Relaxed point defects in Ag2CdSnSeS3 (Cm)

Each is one defect in a periodic cell, named by the atoms that it adds and removes. Nearby atoms may have rearranged, and its site needn't be the most stable one. Unless it was free, the lattice is the bulk crystal's, which may come from another functional.

One Se vacancy (Ag12Cd6S18Se5Sn6, charge +1, atomic moments summing to 0.7 μB), relaxed in r2SCAN+rVV10:
47
Lattice="8.1808 -4.0459 -5.9978 -8.2478 4.0459 -6.0034 8.2143 8.0919 0.0028" pbc="T T T"
S 1.893 2.148 -10.622
S 5.964 6.226 -10.541
Cd 2.526 0.013 -9.516
Cd 6.031 4.101 -9.189
Sn 1.957 4.039 -9.073
Sn 6.385 8.089 -8.905
S 4.206 0.012 -7.685
S -0.054 3.907 -7.732
S 8.167 4.177 -7.739
S 4.211 8.089 -7.662
Se 12.169 4.021 -7.558
Se 8.179 0.012 -7.499
Se 3.956 4.039 -7.527
Se -4.259 4.07 -7.509
Se -0.07 8.083 -7.544
Ag 4.061 -1.906 -6.062
Ag 8.192 2.293 -6.074
Ag -0.046 5.829 -6.109
Ag 8.003 -2.193 -5.967
Ag 4.164 1.881 -6
Ag 12.205 1.862 -5.988
Ag 4.01 6.26 -6.012
Ag 4.009 9.936 -6.025
Ag -0.22 10.252 -6
Ag -4.124 6.227 -5.943
Ag 0.015 2.543 -5.703
Ag 8.225 5.523 -5.697
S 2.093 1.918 -4.559
S -2.137 2.116 -4.565
S -2.044 5.977 -4.558
S 6.075 5.963 -4.566
S 1.962 6.154 -4.566
S 1.908 10.017 -4.616
S 6.002 -2.172 -4.523
S 10.183 1.938 -4.531
S 6.187 2.106 -4.545
S 10.286 6.169 -4.533
Cd 6.059 -0.049 -3.168
Cd 2.11 4.05 -3.115
Sn 6.147 4.032 -3.068
Cd 10.369 4.044 -3.066
Sn -1.976 4.053 -3.079
Sn 1.983 8.094 -3.11
Cd 6.138 8.08 -3.125
Sn 1.979 0.009 -3.05
S 0.004 0.003 -1.664
S 4.192 4.03 -1.649

One interstitial Ag atom (Ag13Cd6S18Se6Sn6, charge +1), relaxed in r2SCAN+rVV10:
49
Lattice="8.1808 -4.0459 -5.9978 -8.2478 4.0459 -6.0034 8.2143 8.0919 0.0028" pbc="T T T"
S 6.121 6.189 -10.571
S 2.055 2.133 -10.523
Cd 1.95 0.033 -9.091
Sn 1.946 4.079 -9.082
Cd 6.001 4.13 -9.118
Sn 6.061 8.105 -9.076
S -0.004 4.076 -7.662
S 8.264 4.22 -7.708
S 4.079 8.088 -7.704
S 4.045 -0.019 -7.635
Se -4.209 4.047 -7.553
Se 8.019 -0.235 -7.501
Se 3.94 3.995 -7.509
Se 12.246 4.063 -7.488
Se -0.136 8.079 -7.503
Se 8.055 8.098 -7.514
Ag 8.21 2.156 -6.144
Ag 4.189 6.197 -6.103
Ag -4.205 6.251 -6.12
Ag 4.115 -1.866 -5.959
Ag -0.005 2.203 -6.022
Ag 4.108 9.952 -6.05
Ag 0.001 10.276 -6.023
Ag 4.135 1.827 -5.95
Ag 12.294 1.889 -5.946
Ag -0.023 5.917 -5.947
Ag 8.191 6.015 -5.888
Ag 8.265 -2.424 -5.822
S 2.032 1.908 -4.579
S 10.201 1.937 -4.579
S -2.081 2.049 -4.601
S 6.199 2.122 -4.583
S 2.062 10.109 -4.598
S 6.154 -2.102 -4.535
S -2.201 5.922 -4.536
S 6.11 5.968 -4.534
S 10.268 6.145 -4.532
S 2.138 6.217 -4.538
Sn 2.026 -0.009 -3.087
Cd 6.161 0.029 -3.128
Sn -2.227 3.911 -3.083
Cd 2.099 3.958 -3.108
Sn 6.135 4.029 -3.086
Cd 10.205 4.025 -3.116
Cd 6.157 8.07 -3.108
Sn 2.131 8.232 -3.096
Ag -0.027 6.009 -3.028
S 0.055 -0.003 -1.694
S 4.17 4.113 -1.677

One interstitial Ag atom (Ag13Cd6S18Se6Sn6, charge -1), loosely relaxed in r2SCAN+rVV10:
49
Lattice="8.1808 -4.0459 -5.9978 -8.2478 4.0459 -6.0034 8.2143 8.0919 0.0028" pbc="T T T"
S 1.857 2.132 -10.552
S 6.045 6.315 -10.458
Cd 1.939 -0.006 -9.084
Sn 1.979 4.016 -9.022
Sn 6.049 8.229 -9.02
Cd -2.068 4.002 -8.843
Cd 6.196 4.314 -8.847
Ag 5.943 -1.896 -8.025
S 4.104 0.09 -7.838
Se 7.804 0.148 -7.849
S 4.051 8.196 -7.669
Se -0.107 8.169 -7.633
Se -0.154 0.054 -7.498
S 0.085 4.032 -7.487
Se 12.302 4.026 -7.473
S 8.348 4.086 -7.498
Se 3.964 4.032 -7.436
Se -4.199 4.073 -7.282
Ag 8.102 -1.929 -6.16
Ag 4.081 -1.671 -5.978
Ag 4.19 1.743 -6.011
Ag 8.146 2.022 -6.048
Ag 0.066 6.036 -6.002
Ag 4.004 6.312 -6.047
Ag 12.291 1.841 -5.922
Ag 8.266 6.037 -5.895
Ag -4.184 6.381 -5.85
Ag -0.097 10.191 -5.891
Ag 0.082 2.168 -5.793
Ag 4.163 9.927 -5.776
S -1.973 6.801 -4.761
S 6.076 5.639 -4.704
S 6.145 -1.981 -4.478
S -1.951 1.525 -4.527
S 6.17 1.905 -4.46
S 10.191 1.873 -4.53
S 2.064 6.182 -4.468
S 10.302 6.235 -4.475
S 1.996 9.994 -4.51
S 2.18 1.91 -4.444
Sn -2.372 4.378 -3.961
Cd 10.264 4.029 -3.182
Sn 6.065 3.866 -3.067
Cd 6.322 7.555 -3.135
Cd 1.916 4.036 -3.046
Sn 2.07 8.103 -3.001
Sn 2.099 0.022 -2.929
S 4.092 4.094 -1.699
S 0.111 -0.048 -1.543

One interstitial Ag atom (Ag13Cd6S18Se6Sn6, atomic moments summing to 0.7 μB), relaxed in r2SCAN+rVV10:
49
Lattice="8.1808 -4.0459 -5.9978 -8.2478 4.0459 -6.0034 8.2143 8.0919 0.0028" pbc="T T T"
S 1.96 2.102 -10.583
S 6.074 6.184 -10.613
Cd 6.156 4.061 -9.197
Cd 1.893 0.004 -9.145
Sn 1.999 4.042 -9.129
Sn 6.017 8.085 -9.121
Sn 5.738 -0.027 -8.855
S 0.032 4.051 -7.702
S 8.243 4.094 -7.714
S 4.08 8.089 -7.69
Se -4.233 4.081 -7.565
Se 4.025 4.078 -7.604
Se 12.24 4.056 -7.566
Se 8.003 7.831 -7.584
Se 8.109 0.038 -7.535
Se -0.065 8.217 -7.532
S 3.694 0.099 -7.389
Ag -0.029 1.935 -6.333
Ag 8.188 -2.145 -6.099
Ag 8.178 2.216 -6.072
Ag 0.036 6.038 -6.128
Ag 4.199 9.993 -6.076
Ag 4.133 -1.902 -6
Ag 12.242 1.931 -5.999
Ag 4.045 6.219 -6.033
Ag 4.061 2.057 -5.89
Ag -4.065 6.106 -5.851
Ag 0.044 10.34 -5.887
Ag 8.21 5.771 -5.843
S 6.173 -2.107 -4.564
S 10.198 1.942 -4.571
S -2.036 2.09 -4.595
S 6.078 5.936 -4.555
S 2.136 10.035 -4.589
S 1.967 2.025 -4.489
S 6.161 2.123 -4.547
S -1.99 5.948 -4.516
S 2.054 6.139 -4.502
S 10.273 6.183 -4.533
Ag -0.01 3.87 -4.411
Cd 6.177 8.09 -3.182
Sn 1.984 0.03 -3.082
Cd 6.143 -0.002 -3.133
Sn 6.173 4.036 -3.061
Cd 10.258 4.048 -3.143
Sn 2.039 8.128 -3.096
Cd 2.285 4.119 -2.855
S 8.239 8.059 -1.677
S 4.328 3.985 -1.502

Sn in place of one Cd atom (Ag12Cd5S18Se6Sn7, charge +2), relaxed in r2SCAN+rVV10:
48
Lattice="8.1808 -4.0459 -5.9978 -8.2478 4.0459 -6.0034 8.2143 8.0919 0.0028" pbc="T T T"
S 6.147 6.155 -10.572
S 2.016 2.02 -10.502
Sn 6.028 8.107 -9.167
Sn 2.02 -0.001 -9.091
Cd 6.092 4.048 -9.12
Sn 1.966 4.08 -9.003
S 4.052 0.011 -7.702
S -0.024 4.011 -7.662
S 8.196 4.078 -7.663
S 4.136 8.073 -7.671
Se 8.153 8.08 -7.574
Se 8.037 0.026 -7.508
Se 3.992 4.015 -7.504
Se -4.247 4.057 -7.533
Se 12.206 4.078 -7.483
Se -0.124 8.062 -7.523
Ag 8.244 -2.173 -6.023
Ag 4.096 -1.84 -5.962
Ag 12.341 1.872 -5.994
Ag -0.027 2.173 -5.97
Ag 8.227 2.22 -5.988
Ag 0.001 5.885 -6.001
Ag -4.102 6.227 -6.026
Ag 4.097 6.205 -5.995
Ag 4.088 9.978 -6.047
Ag 0.033 10.243 -6.03
Ag 4.081 1.865 -5.944
Ag 8.204 5.893 -5.945
S 6.179 -2.075 -4.577
S 10.264 1.879 -4.558
S -2.108 2.065 -4.563
S 6.152 2.122 -4.561
S -2.079 5.981 -4.568
S 2.009 1.938 -4.538
S 6.131 5.977 -4.545
S 2.029 6.208 -4.549
S 10.253 6.154 -4.536
S 2.049 10.116 -4.502
Sn -2.064 4.027 -3.158
Sn 1.995 -0.001 -3.079
Cd 6.114 0.033 -3.115
Sn 6.104 4.043 -3.071
Cd 10.238 4.024 -3.114
Cd 2.011 4.061 -3.106
Cd 6.144 8.056 -3.082
Sn 2.01 8.06 -2.999
S 0.04 -0.004 -1.666
S 4.124 4.059 -1.668

Sn in place of one Cd atom (Ag12Cd5S18Se6Sn7), relaxed in r2SCAN+rVV10:
48
Lattice="8.1808 -4.0459 -5.9978 -8.2478 4.0459 -6.0034 8.2143 8.0919 0.0028" pbc="T T T"
S 1.963 2.568 -10.749
S 6.058 6.166 -10.486
Sn 2.08 -0.003 -9.674
Cd 6.102 4.042 -9.07
Sn 1.961 4.29 -9.095
Sn 6.098 8.09 -9.019
Cd 2.059 8.244 -8.887
S 4.038 -0.015 -7.778
Se 0.063 -0.004 -7.681
S 8.233 4.016 -7.664
S -0.004 4.075 -7.695
Se 12.201 4.052 -7.563
Se -4.234 4.032 -7.468
Se 3.951 4.031 -7.535
Se -0.163 8.117 -7.465
S 4.214 8.12 -7.515
Se 8.04 -0.019 -7.394
Ag 0.109 2.145 -6.088
Ag 8.294 5.946 -6.05
Ag 4.023 -1.843 -6.038
Ag 4.047 1.813 -6.036
Ag 12.28 1.898 -6.001
Ag 0.058 5.923 -5.992
Ag 8.108 -2.256 -5.888
Ag 8.231 2.199 -5.922
Ag -4.037 6.17 -5.921
Ag 4.11 6.153 -5.947
Ag -0.101 10.339 -5.944
Ag 4.196 10.038 -5.827
S 1.982 9.571 -4.745
S 6.095 2.112 -4.563
S 6.217 5.972 -4.569
S 6.043 -2.125 -4.499
S 2.048 1.905 -4.494
S -1.928 2.133 -4.528
S 10.283 2.227 -4.475
S 2.064 5.872 -4.482
S -2.007 5.979 -4.51
S 10.253 6.176 -4.482
Cd 6.117 0.021 -3.098
Sn 6.132 4.045 -3.087
Sn 1.998 7.848 -3.089
Cd 6.142 8.078 -3.135
Sn 2.006 -0.002 -3.023
Sn -2.059 4.053 -3.042
Cd 2.033 3.891 -2.906
S 0.022 0.015 -1.639
S 4.215 4.026 -1.608

Sn in place of one Cd atom (Ag32Cd15S48Se16Sn17, charge +1, atomic moments summing to 0.7 μB), relaxed in r2SCAN+rVV10:
128
Lattice="0 16.1838 0 -16.4285 0 -0.0056 -8.1473 8.0919 11.9984" pbc="T T T"
Ag -8.167 1.866 0.006
Ag -4.06 2.168 0.004
Ag -12.275 5.896 0.011
Ag -4.055 5.885 0.026
Ag -16.391 6.232 -0.003
Ag -8.172 6.235 0.012
Ag -16.389 9.892 0.013
Ag -8.16 9.913 0.034
Ag -4.073 10.267 0.01
Ag -4.058 13.977 0.025
S -10.266 1.951 1.449
S -14.344 2.237 1.393
S -14.362 6.03 1.447
S -10.26 6.179 1.446
S -10.262 10.022 1.447
S -14.352 10.19 1.433
S -14.347 13.997 1.421
S -10.267 14.245 1.444
S -2.014 1.943 1.462
S -6.146 2.121 1.46
S -6.145 5.989 1.452
S -2.03 6.172 1.457
S -2.038 10.021 1.451
S -6.144 10.224 1.46
S -6.154 14.097 1.464
S -2.011 14.249 1.459
Sn -14.409 16.209 2.814
Cd -10.264 4.078 2.883
Sn -6.189 4.057 2.918
Cd -2.098 4.073 2.9
Cd -14.397 8.112 2.913
Sn -10.309 8.099 2.926
Cd -6.183 8.101 2.895
Sn -2.08 8.097 2.931
Cd -10.265 12.115 2.888
Cd -2.104 12.113 2.9
Sn -6.195 12.158 2.921
Sn -10.273 16.185 2.881
Cd -6.202 16.201 2.921
Sn -2.114 16.185 2.905
Sn -14.395 4.143 2.952
Sn -14.394 12.063 2.953
S -16.381 4.036 4.315
S -8.163 4.054 4.315
S -12.275 8.104 4.329
S -4.058 8.098 4.317
S -16.385 12.139 4.312
S -8.167 12.145 4.322
S -12.298 16.185 4.306
S -4.058 16.189 4.332
Se -12.388 4.047 4.492
Se -4.201 4.049 4.495
Se -16.517 8.091 4.498
Se -8.308 8.082 4.482
Se -12.389 12.133 4.494
Se -4.206 12.126 4.498
Se -16.529 16.154 4.532
Se -8.339 16.175 4.509
Ag -16.353 5.881 6.016
Ag -8.137 5.889 6.019
Ag -20.461 6.236 6.003
Ag -12.243 6.233 6.015
Ag -20.454 9.912 6.025
Ag -12.234 9.928 6.041
Ag -16.369 10.27 6.016
Ag -8.143 10.253 5.992
Ag -8.125 13.954 6.039
Ag -20.466 14.298 6.004
Ag -12.264 14.297 6.035
Ag -20.459 18.038 6.021
Ag -12.265 18.039 6.045
Ag -16.354 18.386 6.035
Ag -8.136 18.383 6.005
Ag -16.337 13.894 6.08
S -6.119 18.126 7.446
S -10.22 18.298 7.448
S -18.434 5.985 7.453
S -10.22 5.982 7.459
S -14.33 6.178 7.454
S -6.114 6.175 7.45
S -14.333 10.038 7.457
S -6.12 10.042 7.452
S -18.437 10.222 7.46
S -10.211 10.212 7.461
S -18.439 14.084 7.456
S -10.221 14.079 7.451
S -14.319 14.259 7.482
S -6.107 14.268 7.451
S -14.333 18.134 7.478
S -18.437 18.302 7.454
Cd -18.434 8.1 8.883
Sn -14.374 8.106 8.921
Cd -10.268 8.094 8.897
Sn -6.164 8.108 8.911
Cd -14.36 12.13 8.914
Sn -10.275 12.145 8.918
Sn -18.479 12.151 8.923
Cd -6.145 12.152 8.889
Cd -18.464 16.19 8.9
Sn -14.369 16.197 8.937
Cd -10.262 16.185 8.897
Sn -6.161 16.198 8.915
Sn -18.475 20.237 8.917
Sn -10.274 20.229 8.917
Cd -6.15 20.242 8.882
Cd -14.359 20.263 8.908
S -16.337 8.1 10.328
S -8.133 8.092 10.317
S -12.236 12.141 10.326
S -20.457 12.161 10.31
S -16.346 16.187 10.318
S -8.134 16.178 10.307
S -20.456 20.211 10.303
S -12.237 20.233 10.325
Se -20.579 8.084 10.454
Se -12.38 8.086 10.487
Se -16.485 12.152 10.491
Se -8.27 12.162 10.472
Se -20.594 16.17 10.475
Se -12.37 16.179 10.493
Se -16.485 20.204 10.489
Se -8.27 20.187 10.475
Ag -20.39 10.254 11.934
Ag -24.537 9.962 11.96
Ag -20.415 18.338 11.977
Ag -20.405 22.072 11.951
Ag -24.53 22.374 11.951
Ag -16.32 22.38 11.982

Cd in place of one Sn atom (Ag12Cd7S18Se6Sn5, charge -2), relaxed in r2SCAN+rVV10:
48
Lattice="8.1808 -4.0459 -5.9978 -8.2478 4.0459 -6.0034 8.2143 8.0919 0.0028" pbc="T T T"
S 1.965 2.09 -10.525
S 6.092 6.183 -10.543
Cd 6.1 4 -9.169
Sn 1.979 4.029 -9.08
Sn 6.057 8.112 -9.084
Cd 2.051 -0.008 -9.033
S 0.011 4.052 -7.673
S 8.21 4.074 -7.68
S 4.077 8.101 -7.698
S 4.031 -0.003 -7.582
Se 8.101 0.02 -7.47
Se 12.185 4.016 -7.526
Se -4.268 4.076 -7.525
Se 3.985 4.054 -7.525
Se -0.136 8.076 -7.533
Se 8.055 8.103 -7.548
Ag 8.188 -2.136 -6.035
Ag 4.084 -1.883 -6.002
Ag 12.312 1.83 -5.999
Ag 4.099 1.853 -5.976
Ag -0.026 2.185 -5.975
Ag 8.23 2.168 -6.023
Ag -0.012 5.89 -5.951
Ag 8.195 5.937 -6.006
Ag 4.117 6.24 -6.016
Ag -4.145 6.286 -5.968
Ag 4.101 9.97 -6.001
Ag -0.019 10.247 -5.997
S -2.088 2.043 -4.62
S -2.089 6.069 -4.631
S 6.127 -2.098 -4.545
S 10.261 1.934 -4.527
S 2.028 1.966 -4.526
S 6.16 2.12 -4.549
S 6.141 5.973 -4.539
S 2.061 6.169 -4.549
S 10.222 6.173 -4.527
S 2.017 10.034 -4.544
Cd 6.123 8.155 -3.164
Sn 1.973 0.031 -3.077
Cd 6.124 0.012 -3.095
Sn 6.104 4.043 -3.081
Cd -2.147 4.06 -3.101
Cd 10.215 4.056 -3.116
Sn 1.999 8.1 -3.084
Cd 1.926 4.07 -3.045
S 4.126 4.051 -1.718
S 8.225 8.073 -1.663

Cd in place of one Sn atom (Ag12Cd7S18Se6Sn5, atomic moments summing to 1.5 μB), relaxed in r2SCAN+rVV10:
48
Lattice="8.1808 -4.0459 -5.9978 -8.2478 4.0459 -6.0034 8.2143 8.0919 0.0028" pbc="T T T"
S 6.116 6.165 -10.551
S 2.042 2.091 -10.537
Cd 6.11 4.004 -9.151
Cd 2.06 -0.013 -9.051
Sn 2.007 4.034 -9.081
Sn 6.08 8.091 -9.089
S 0.04 4.041 -7.668
S 8.223 4.022 -7.657
S 4.107 8.078 -7.685
S 4.072 -0.009 -7.603
Se 4.004 4.033 -7.504
Se -4.254 4.053 -7.513
Se 12.195 4.074 -7.504
Se -0.126 8.106 -7.534
Se 8.085 8.073 -7.543
Se 8.119 0.01 -7.444
Ag 8.244 -2.137 -5.985
Ag 4.077 -1.824 -5.975
Ag 4.056 1.822 -5.989
Ag 12.333 1.873 -6.007
Ag -0.041 2.165 -6.001
Ag 8.218 2.155 -5.991
Ag -0.028 5.91 -5.997
Ag 8.181 5.906 -6.013
Ag 4.089 6.232 -5.994
Ag -4.089 6.274 -6.008
Ag 4.093 9.941 -5.991
Ag -0.001 10.28 -5.999
S -2.079 2.014 -4.63
S -2.068 6.07 -4.629
S 2.027 6.156 -4.55
S 6.143 -2.107 -4.546
S 10.274 1.932 -4.538
S 2.003 1.971 -4.53
S 6.129 2.109 -4.545
S 6.137 5.978 -4.549
S 10.214 6.17 -4.53
S 2.034 10.026 -4.548
Sn 1.989 0.027 -3.074
Cd 6.143 0.001 -3.082
Cd -2.098 4.041 -3.135
Sn 6.114 4.05 -3.09
Cd 10.24 4.05 -3.108
Sn 2.013 8.089 -3.08
Cd 6.136 8.133 -3.143
Cd 1.963 4.068 -3.041
S 4.145 4.078 -1.696
S 0.024 0.027 -1.647

Cd in place of one Sn atom (Ag12Cd7S18Se6Sn5, charge +2, atomic moments summing to 1.5 μB), relaxed in r2SCAN+rVV10:
48
Lattice="8.1808 -4.0459 -5.9978 -8.2478 4.0459 -6.0034 8.2143 8.0919 0.0028" pbc="T T T"
S 2.065 2.104 -10.555
S 6.125 6.158 -10.563
Cd 2.039 -0.008 -9.077
Sn 1.992 4.037 -9.082
Cd 6.11 4.014 -9.144
Sn 6.085 8.086 -9.099
S 0.036 4.043 -7.651
S 4.106 8.057 -7.684
S 4.063 0.028 -7.604
S 8.226 4.001 -7.649
Se 3.997 4.018 -7.48
Se -4.241 4.051 -7.496
Se 12.197 4.092 -7.486
Se -0.125 8.123 -7.528
Se 8.089 8.072 -7.542
Se 8.134 -0.012 -7.413
Ag 8.247 -2.167 -5.955
Ag 4.063 -1.788 -5.989
Ag 4.036 1.821 -5.97
Ag 12.345 1.864 -6.013
Ag -0.063 2.158 -5.996
Ag 8.228 2.156 -5.981
Ag -0.042 5.924 -5.997
Ag 8.174 5.902 -6.023
Ag 4.087 6.237 -5.983
Ag -4.064 6.283 -6.007
Ag 4.098 9.918 -6.003
Ag 0.004 10.298 -6
S 6.126 -2.103 -4.556
S -2.091 2.016 -4.629
S 6.121 2.102 -4.555
S 6.137 5.981 -4.564
S -2.065 6.063 -4.616
S 2.009 6.145 -4.557
S 2.049 10.027 -4.564
S 10.286 1.93 -4.549
S 1.974 1.975 -4.536
S 10.208 6.172 -4.542
Sn 2.007 0.024 -3.077
Cd 6.147 -0.001 -3.08
Cd -2.087 4.033 -3.131
Cd 1.984 4.065 -3.051
Sn 6.122 4.05 -3.099
Cd 10.235 4.051 -3.115
Sn 2.017 8.088 -3.09
Cd 6.132 8.125 -3.141
S 4.149 4.073 -1.691
S 0.028 0.048 -1.644

Cd in place of one Sn atom (Ag12Cd7S18Se6Sn5, charge -1, atomic moments summing to 0.8 μB), relaxed in r2SCAN+rVV10:
48
Lattice="8.1808 -4.0459 -5.9978 -8.2478 4.0459 -6.0034 8.2143 8.0919 0.0028" pbc="T T T"
S 6.096 6.164 -10.556
S 2.012 2.087 -10.543
Cd 6.11 3.997 -9.155
Sn 1.985 4.033 -9.088
Sn 6.071 8.092 -9.093
Cd 2.068 -0.016 -9.05
S 0.014 4.042 -7.68
S 8.215 4.058 -7.67
S 4.095 8.091 -7.698
S 4.054 -0.004 -7.589
Se -0.133 8.094 -7.55
Se 8.079 8.095 -7.564
Se 8.106 0.002 -7.473
Se 12.185 4.045 -7.527
Se -4.259 4.066 -7.535
Se 3.986 4.052 -7.531
Ag 8.217 -2.128 -5.995
Ag 4.081 -1.847 -5.972
Ag 4.07 1.844 -5.975
Ag 12.309 1.861 -6.002
Ag 8.202 2.139 -6.013
Ag -0.036 2.168 -5.983
Ag -0.023 5.908 -5.985
Ag 8.182 5.94 -6.008
Ag 4.096 6.234 -6.001
Ag -4.111 6.278 -5.988
Ag 4.096 9.963 -5.999
Ag -0.014 10.258 -5.99
S 6.136 -2.116 -4.559
S -2.088 2.026 -4.632
S 6.133 2.117 -4.558
S 6.133 5.978 -4.553
S -2.078 6.063 -4.634
S 2.032 6.161 -4.56
S 2.029 10.026 -4.558
S 10.249 1.932 -4.549
S 2.007 1.966 -4.538
S 10.216 6.167 -4.539
Sn 1.973 0.023 -3.08
Cd 6.13 0.001 -3.107
Cd -2.128 4.045 -3.117
Sn 6.102 4.047 -3.092
Cd 10.231 4.046 -3.121
Sn 1.998 8.091 -3.083
Cd 6.13 8.142 -3.148
Cd 1.942 4.069 -3.047
S 0.018 -0.006 -1.659
S 4.13 4.063 -1.709

Cd in place of one Sn atom (Ag12Cd7S18Se6Sn5, charge +1, atomic moments summing to 0.8 μB), loosely relaxed in r2SCAN+rVV10:
48
Lattice="8.1808 -4.0459 -5.9978 -8.2478 4.0459 -6.0034 8.2143 8.0919 0.0028" pbc="T T T"
S 6.352 6.331 -10.617
S 1.856 2.033 -10.503
Cd 5.252 0.605 -9.296
Cd 6.074 4.234 -9.231
Sn 1.974 3.999 -9.073
Sn 6.002 8.185 -9.098
Cd 1.645 0.06 -8.858
S 8.204 3.9 -7.769
S 3.983 7.905 -7.792
S 0.047 4.038 -7.612
Se -0.134 8.023 -7.559
S 3.738 0.002 -7.504
Se -4.181 4.026 -7.499
Se 4.019 4.052 -7.544
Se 12.258 3.975 -7.446
Se 7.78 8.126 -7.29
Ag 3.601 9.828 -6.314
Ag 8.209 -2.077 -6.163
Ag 4.286 1.894 -6.068
Ag 8.234 5.739 -6.08
Ag -4.417 6.279 -6.079
Ag 4.223 -1.897 -6.04
Ag 12.544 1.787 -5.917
Ag 0.001 2.241 -5.861
Ag 8.263 2.375 -5.876
Ag -0.083 5.857 -5.905
Ag 4.172 6.214 -5.911
Ag 0.394 10.044 -5.932
S -2.228 6.365 -4.841
S 10.325 1.796 -4.652
S 6.199 -2.018 -4.557
S 2.163 1.852 -4.558
S 2.031 6.141 -4.589
S 10.28 6.132 -4.608
S 6.18 2.164 -4.509
S 6.224 6.091 -4.509
S 2.264 10.088 -4.302
S -1.513 2.477 -3.827
Cd 10.131 3.975 -3.273
Cd 1.94 3.983 -3.183
Sn 2.054 -0.059 -3.089
Cd 6.189 0.055 -3.066
Sn 6.077 4.138 -3.064
Sn 2.091 8.018 -3.044
Cd 6.267 8.178 -2.972
Se -0.484 3.665 -2.124
S 4.056 4.118 -1.738
S 8.396 7.949 -1.562

Ag in place of one Sn atom (Ag13Cd6S18Se6Sn5, charge -3), relaxed in r2SCAN+rVV10:
48
Lattice="8.1808 -4.0459 -5.9978 -8.2478 4.0459 -6.0034 8.2143 8.0919 0.0028" pbc="T T T"
S 2.024 2.069 -10.517
S 6.088 6.16 -10.532
Cd 6.124 3.933 -9.2
Sn 2.011 4.018 -9.088
Sn 6.078 8.096 -9.08
Cd 2.162 -0.021 -8.999
S 0.041 4.042 -7.68
S 8.219 4.068 -7.67
S 4.086 8.087 -7.701
S 4.108 -0.002 -7.551
Se 8.102 8.088 -7.583
Se 8.033 0.001 -7.464
Se 12.2 4.048 -7.525
Se -4.263 4.059 -7.519
Se 4.015 4.055 -7.528
Se -0.119 8.088 -7.533
Ag 8.245 -2.107 -6.013
Ag 4.087 -1.845 -5.963
Ag 4.084 1.847 -5.968
Ag 12.315 1.852 -6.018
Ag 8.222 2.125 -6.04
Ag -0.007 2.153 -5.99
Ag 0.001 5.896 -5.97
Ag 8.185 5.951 -6.006
Ag 4.112 6.235 -6.001
Ag -4.08 6.302 -5.987
Ag 4.105 9.935 -5.981
Ag -0.024 10.26 -5.985
S -2.069 2.048 -4.666
S -2.058 6.03 -4.651
S 6.151 -2.111 -4.542
S 10.266 1.93 -4.531
S 2.032 1.986 -4.498
S 6.165 2.118 -4.54
S 6.145 5.982 -4.523
S 2.066 6.156 -4.526
S 10.212 6.171 -4.515
S 2.017 10.031 -4.536
Ag -2.169 4.031 -3.159
Cd 6.135 8.209 -3.189
Sn 1.973 0.038 -3.068
Cd 6.137 0.002 -3.09
Sn 6.11 4.045 -3.076
Cd 10.227 4.045 -3.117
Sn 2.007 8.096 -3.074
Cd 1.865 4.075 -2.978
S 0.01 -0.008 -1.655
S 4.121 4.063 -1.73

Ag in place of one Sn atom (Ag13Cd6S18Se6Sn5, charge -1, atomic moments summing to 1.6 μB), relaxed in r2SCAN+rVV10:
48
Lattice="8.1808 -4.0459 -5.9978 -8.2478 4.0459 -6.0034 8.2143 8.0919 0.0028" pbc="T T T"
S 1.995 2.12 -10.555
S 6.099 6.185 -10.55
Cd 2.073 -0.001 -9.075
Sn 1.976 4.041 -9.062
Cd 6.121 4.048 -9.12
Sn 6.072 8.121 -9.1
S 4.112 0.025 -7.682
S 4.106 8.103 -7.689
Se 8.031 -0.02 -7.568
S 0.016 4.039 -7.634
S 8.231 4.055 -7.638
Se -0.126 8.1 -7.551
Se 8.093 8.095 -7.57
Se 3.982 4.048 -7.514
Se -4.239 4.055 -7.488
Se 12.194 4.058 -7.502
Ag 8.224 2.063 -6.052
Ag 8.224 -2.088 -6.021
Ag 4.071 -1.768 -6.022
Ag 4.073 1.799 -6
Ag 12.314 1.864 -6
Ag -0.041 2.116 -5.96
Ag 8.19 5.945 -5.988
Ag -0.029 5.956 -5.967
Ag 4.085 6.231 -5.993
Ag -0.002 10.265 -5.973
Ag -4.056 6.279 -5.928
Ag 4.143 9.924 -5.94
S 6.126 -2.089 -4.571
S -2.054 1.994 -4.561
S 6.146 2.095 -4.569
S -2.045 6.093 -4.555
S 2.039 1.95 -4.532
S 10.24 1.924 -4.546
S 6.133 5.956 -4.549
S 2.038 6.158 -4.532
S 10.245 6.181 -4.537
S 2.04 10.015 -4.546
Ag -2.151 4.041 -3.223
Sn 2.007 0.019 -3.053
Cd 6.141 0.003 -3.081
Sn 6.107 4.022 -3.096
Cd 10.246 4.05 -3.124
Sn 2.009 8.091 -3.059
Cd 6.141 8.092 -3.118
Cd 1.967 4.056 -3.033
S 4.146 4.032 -1.686
S 0.043 -0.005 -1.645

Ag in place of one Sn atom (Ag13Cd6S18Se6Sn5, charge +1, atomic moments summing to 3.1 μB), relaxed in r2SCAN+rVV10:
48
Lattice="8.1808 -4.0459 -5.9978 -8.2478 4.0459 -6.0034 8.2143 8.0919 0.0028" pbc="T T T"
S 2.032 2.129 -10.566
S 6.115 6.167 -10.541
Cd 2.019 -0.007 -9.128
Sn 1.976 4.034 -9.053
Cd 6.108 4.013 -9.133
Sn 6.063 8.115 -9.107
S 4.088 0.019 -7.723
S 4.091 8.075 -7.695
S 0.029 4.033 -7.612
S 8.225 4.012 -7.644
Se -0.126 8.125 -7.554
Se 8.082 8.075 -7.563
Se 8.064 -0.002 -7.501
Se 3.994 3.996 -7.485
Se -4.243 4.056 -7.452
Se 12.196 4.102 -7.475
Ag 8.227 -2.122 -5.988
Ag 4.044 -1.726 -6.036
Ag 4.043 1.748 -6.02
Ag 12.35 1.85 -6.023
Ag -0.053 2.08 -5.97
Ag 8.229 2.125 -6.003
Ag 8.175 5.914 -6.007
Ag -0.007 5.988 -6.003
Ag 4.094 6.235 -6.009
Ag 4.151 9.886 -5.972
Ag -0.016 10.293 -6.01
Ag -4.013 6.311 -5.934
S 6.107 -2.074 -4.556
S -2.071 2.076 -4.576
S 6.12 2.085 -4.554
S -2.005 6.018 -4.57
S 2.036 10.004 -4.569
S 10.278 1.907 -4.544
S 2.018 1.95 -4.526
S 6.128 5.982 -4.543
S 2.04 6.15 -4.532
S 10.221 6.192 -4.535
Cd 10.236 4.048 -3.151
Ag -2.097 4.043 -3.126
Sn 6.106 4.034 -3.105
Cd 1.976 4.055 -3.05
Sn 2.013 8.092 -3.068
Cd 6.123 8.132 -3.13
Sn 2.017 0.02 -3.039
Cd 6.143 0.005 -3.04
S 4.144 4.041 -1.685
S 0.024 0.051 -1.648
